Relaxed crystal structures

FeCoGa2 (P4/mmm), relaxed in OFR2:
{"group": "P4/mmm", "cell": {"a": 4.02, "c": 2.849}, "sites": [["Fe", "1a", 0, 0, 0], ["Co", "1c", 0.5, 0.5, 0], ["Ga", "2e", 0, 0.5, 0.5]]}
